Relaxed crystal structures

NaAlS2 (R-3m), relaxed in r2SCAN+rVV10:
{"group": "R-3m", "cell": {"a": 3.545, "c": 19.506}, "sites": [["Na", "3a", 0, 0, 0], ["Al", "3b", 0, 0, 0.5], ["S", "6c", 0, 0, 0.2344]]}

AgAlS2 (R-3m), relaxed in r2SCAN+rVV10:
{"group": "R-3m", "cell": {"a": 3.504, "c": 19.383}, "sites": [["Ag", "3a", 0, 0, 0], ["Al", "3b", 0, 0, 0.5], ["S", "6c", 0, 0, 0.2355]]}

MgZnS2 (R-3m), relaxed in r2SCAN+rVV10:
{"group": "R-3m", "cell": {"a": 3.623, "c": 17.706}, "sites": [["Mg", "3a", 0, 0, 0], ["Zn", "3b", 0, 0, 0.5], ["S", "6c", 0, 0, 0.2475]]}

Sc2CS (R-3m), relaxed in r2SCAN+rVV10:
{"group": "R-3m", "cell": {"a": 3.444, "c": 17.687}, "sites": [["S", "3a", 0, 0, 0], ["C", "3b", 0, 0, 0.5], ["Sc", "6c", 0, 0, 0.2358]]}

NaAlS2 (C2/c), relaxed in r2SCAN+rVV10:
{"group": "C2/c", "cell": {"a": 10.158, "b": 10.158, "c": 13.327, "beta": 101}, "sites": [["Na", "8f", 0.467, 0.1875, 0.1226], ["Na", "8f", 0.2188, 0.0618, 0.6245], ["Al", "8f", 0.0984, 0.311, 0.1496], ["Al", "8f", 0.1486, 0.0641, 0.3506], ["S", "4e", 0, 0.9328, 0.25], ["S", "4e", 0, 0.4426, 0.25], ["S", "8f", 0.1998, 0.4372, 0.0485], ["S", "8f", 0.2549, 0.1876, 0.2502], ["S", "8f", 0.9487, 0.1877, 0.0449]]}

NaAlS2 (Pna21), relaxed in r2SCAN+rVV10:
{"group": "Pna2_1", "cell": {"a": 6.29, "b": 9.132, "c": 6.187}, "sites": [["Na", "4a", 0.0435, 0.6221, 0.995], ["Al", "4a", 0.0645, 0.1256, 0.0326], ["S", "4a", 0.027, 0.0923, 0.3918], ["S", "4a", 0.0909, 0.6609, 0.4436]]}
